Relaxed surfaces of La3Rh7As4 (C2/m)

Miller indices refer to the conventional cell with roughly a = 15.8 Å, b = 4.1 Å, c = 9.6 Å, beta = 125.6°. A slab's termination, or an adsorbate's site, needn't be the most stable one. Unless it was free, the lattice is the bulk crystal's, which may come from another functional.

A (112) slab (12 As, 9 La and 21 Rh atoms), relaxed in r2SCAN:
42
Lattice="8.1386 0 0 3.3572 12.2188 0 0 0 21.8822" pbc="T T F"
As 5.524 5.771 7.751
La 2.794 7.262 8.025
Rh 2.078 2 8.167
As 1.496 4.368 8.282
La 6.547 10.918 8.271
La 6.863 3.114 8.479
Rh 7.874 6.122 8.482
Rh 5.966 8.041 8.548
Rh 8.852 9.296 8.503
Rh 3.397 10.162 8.563
As 0.382 0.333 8.822
Rh 9.502 11.961 8.781
As 4.412 1.52 8.943
Rh 3.738 4.519 9.128
As 4.543 8.849 10.245
As 8.682 7.585 10.263
Rh 9.281 5.04 10.643
Rh 4.373 0.026 10.941
La 2.082 2.04 10.858
La 6.051 6.135 10.941
Rh 6.92 9.418 10.885
Rh 4.813 11.259 10.88
Rh 7.289 1.01 11.002
Rh 5.183 2.852 10.997
La 10.021 10.23 11.025
Rh 2.822 7.229 11.239
As 7.559 3.42 11.637
As 3.42 4.685 11.62
Rh 8.365 7.751 12.754
As 7.69 10.75 12.939
Rh 2.6 0.308 13.101
As 3.582 11.937 13.061
Rh 8.705 2.108 13.319
Rh 6.136 4.229 13.334
Rh 3.25 2.974 13.379
Rh 4.229 6.148 13.4
La 5.24 9.156 13.403
La 5.555 1.351 13.612
As 2.468 7.902 13.6
Rh 10.025 10.27 13.715
La 9.308 5.007 13.857
As 6.579 6.499 14.131

A (112) slab with CH3 added as an adsorbate (12 As, 1 C, 3 H, 9 La and 21 Rh atoms), relaxed in r2SCAN with the first 24 atoms held:
46
Lattice="8.1386 0 0 3.3572 12.2188 0 0 0 21.8822" pbc="T T F"
As 5.524 5.771 6.501
La 2.794 7.262 6.775
Rh 2.078 2 6.917
As 1.496 4.368 7.032
La 6.547 10.918 7.021
La 6.863 3.114 7.229
Rh 7.874 6.122 7.232
Rh 5.966 8.041 7.298
Rh 8.852 9.296 7.253
Rh 3.397 10.162 7.313
Rh 9.502 11.961 7.531
As 0.382 0.333 7.572
As 4.412 1.52 7.693
Rh 3.738 4.519 7.878
As 8.682 7.585 9.013
As 4.543 8.849 8.995
Rh 9.281 5.04 9.393
La 2.082 2.04 9.608
Rh 6.92 9.418 9.635
Rh 4.813 11.259 9.63
Rh 4.373 0.026 9.691
La 6.051 6.135 9.691
Rh 7.289 1.01 9.752
La 10.021 10.23 9.775
Rh 5.143 2.824 9.789
Rh 2.81 7.244 9.988
As 7.539 3.419 10.404
As 3.419 4.681 10.368
Rh 8.355 7.841 11.523
As 7.692 10.728 11.685
Rh 2.603 0.262 11.826
As 3.565 11.937 11.767
Rh 8.699 2.091 12.127
Rh 6.089 4.242 12.085
Rh 4.212 6.158 12.136
La 5.229 9.148 12.143
Rh 3.304 2.966 12.179
La 5.575 1.337 12.342
As 2.468 7.926 12.357
La 9.249 5.117 12.529
Rh 10.029 10.291 12.464
As 6.558 6.514 12.896
C 1.685 2.586 13.902
H 2.818 2.715 14.025
H 1.507 1.697 14.509
H 1.282 3.425 14.498
